Relaxed point defects in NbPdBe7 (R-3m)

Each is one defect in a periodic cell, named by the atoms that it adds and removes. Nearby atoms may have rearranged, and its site needn't be the most stable one. Unless it was free, the lattice is the bulk crystal's, which may come from another functional.

One Nb vacancy (Be56Nb7Pd8), relaxed in r2SCAN+rVV10:
71
Lattice="8.802 0 0 -13.2031 7.6228 0 -22.0051 12.7047 10.2929" pbc="T T T"
Be -3.288 1.898 0.004
Be 3.288 1.898 0.004
Be -4.401 3.826 0.004
Be 0 3.801 0.004
Be -9.911 5.722 0.004
Be -7.693 5.722 0.004
Nb -6.601 3.811 1.602
Nb -2.201 3.811 1.602
Nb -8.802 7.624 1.602
Be 0 2.431 1.711
Be -4.401 2.541 1.696
Be -8.802 5.082 1.71
Be -4.401 5.189 1.717
Be -11.097 6.407 1.711
Be -6.507 6.407 1.711
Be -15.311 8.84 1.717
Be -11.095 8.84 1.717
Be -9.898 5.715 3.418
Be -7.706 5.715 3.418
Be -16.489 9.52 3.419
Be -9.917 9.52 3.419
Be -13.203 11.439 3.418
Be -17.604 11.451 3.419
Be -5.516 5.657 3.496
Be -3.287 5.657 3.496
Be -10.944 7.64 3.496
Be -6.66 7.64 3.496
Be -14.348 9.571 3.496
Be -12.058 9.571 3.496
Pd -13.203 7.623 4.429
Pd -8.802 7.636 4.588
Pd -19.793 11.428 4.588
Pd -15.415 11.428 4.588
Be -17.604 10.164 5.136
Be -13.203 10.177 5.16
Be -24.194 13.969 5.16
Be -19.816 13.969 5.16
Pd -15.37 8.874 5.73
Pd -11.036 8.874 5.73
Pd -22.005 12.705 5.722
Pd -17.604 12.743 5.73
Be -8.802 8.884 6.841
Be -18.713 10.804 6.841
Be -16.496 10.804 6.841
Be -13.203 8.885 6.859
Be -14.309 10.807 6.868
Be -12.097 10.807 6.868
Be -19.808 12.696 6.868
Be -15.4 12.696 6.868
Be -25.313 14.615 6.859
Be -23.096 14.611 6.868
Be -20.914 14.611 6.868
Be -18.697 14.615 6.859
Be -19.803 11.433 8.577
Be -15.406 11.433 8.577
Nb -22.005 12.705 8.633
Be -24.193 13.968 8.593
Be -19.817 13.968 8.593
Be -26.406 15.246 8.572
Be -22.005 15.248 8.577
Be -30.807 17.787 8.581
Be -26.406 17.801 8.593
Nb -17.604 12.709 8.664
Nb -28.603 16.514 8.664
Nb -24.21 16.514 8.664
Be -19.757 12.702 10.25
Be -15.451 12.702 10.25
Be -23.127 14.653 10.25
Be -20.883 14.653 10.25
Be -27.532 18.382 10.25
Be -25.28 18.382 10.25
